Relaxed structures: Ti5Si3 on Si(110), with segregated Sn

The contact is strained to fit the semiconductor's face, in one or more orientations, and the learned potential PET-MAD chose the terminations. DFT then relaxed each cell, with the semiconductor's middle held.

A periodic cell with two interfaces (Si60Sn2Ti22), relaxed in r2SCAN:
84
Lattice="0 5.4397 0 -7.6929 0 0 -1.9435 -1.6333 36.7363" pbc="T T T"
Si -5.77 2.72 0
Si -1.923 2.72 0
Si -3.846 4.08 0
Si 0 4.08 0
Si -7.693 0 1.923
Si -3.846 0 1.923
Si -5.77 1.36 1.923
Si -1.923 1.36 1.923
Si -5.77 2.72 3.846
Si -1.923 2.72 3.846
Si -7.693 4.08 3.846
Si -3.846 4.08 3.846
Si -7.681 -0.009 5.798
Si -3.866 0.012 5.761
Si -1.922 1.34 5.753
Si -5.778 1.36 5.757
Si -1.95 2.821 7.563
Si -5.768 2.68 7.689
Si -7.669 4.056 7.729
Si -3.896 4.093 7.673
Si -7.58 -0.151 9.748
Si -3.984 -0.13 9.698
Si -5.841 1.387 9.653
Sn -1.848 1.499 9.718
Si -4.649 3.974 11.573
Si -4.651 1.195 11.787
Ti -6.666 2.599 12.005
Si -7.527 -0.231 12.134
Ti -2.566 -0.113 12.052
Si -1.686 2.605 12.085
Ti -3.696 2.634 13.635
Ti -5.54 -0.175 13.705
Ti -0.762 1.211 14.094
Ti -0.787 3.928 14.137
Si -6.165 2.565 14.543
Si -3.072 -0.116 14.565
Si -6.977 -0.15 15.898
Si -2.293 2.55 15.878
Ti -4.639 1.218 16.245
Ti -4.623 3.939 16.238
Ti -1.71 -0.151 16.817
Ti -7.551 2.57 16.801
Ti -6.438 -0.138 18.363
Si -3.763 -0.142 18.363
Si -5.505 2.581 18.362
Ti -2.82 2.578 18.362
Ti -1.712 -0.13 19.91
Ti -7.553 2.592 19.923
Ti -4.624 1.219 20.486
Ti -4.643 3.94 20.481
Si -6.979 -0.126 20.829
Si -2.295 2.61 20.846
Si -3.076 -0.168 22.161
Si -6.169 2.587 22.183
Ti -8.486 1.229 22.591
Ti -8.459 3.945 22.631
Ti -5.543 -0.11 23.025
Ti -3.699 2.522 23.089
Si -7.532 -0.055 24.592
Si -1.691 2.554 24.643
Ti -2.573 -0.172 24.676
Ti -6.673 2.554 24.72
Si -4.657 3.955 24.944
Si -4.653 1.187 25.154
Si -7.59 -0.123 26.98
Si -3.997 -0.15 27.03
Sn -1.855 3.664 27.01
Si -5.855 3.773 27.075
Si -7.682 1.107 29.002
Si -5.781 2.483 29.044
Si -3.909 1.069 29.056
Si -1.963 2.344 29.167
Si -7.697 -0.265 30.937
Si -3.882 -0.285 30.973
Si -5.794 3.805 30.976
Si -1.939 3.824 30.981
Si -7.713 1.087 32.89
Si -3.867 1.087 32.89
Si -5.79 2.447 32.89
Si -1.944 2.447 32.89
Si -7.713 -0.273 34.813
Si -3.867 -0.273 34.813
Si -5.79 3.806 34.813
Si -1.944 3.806 34.813
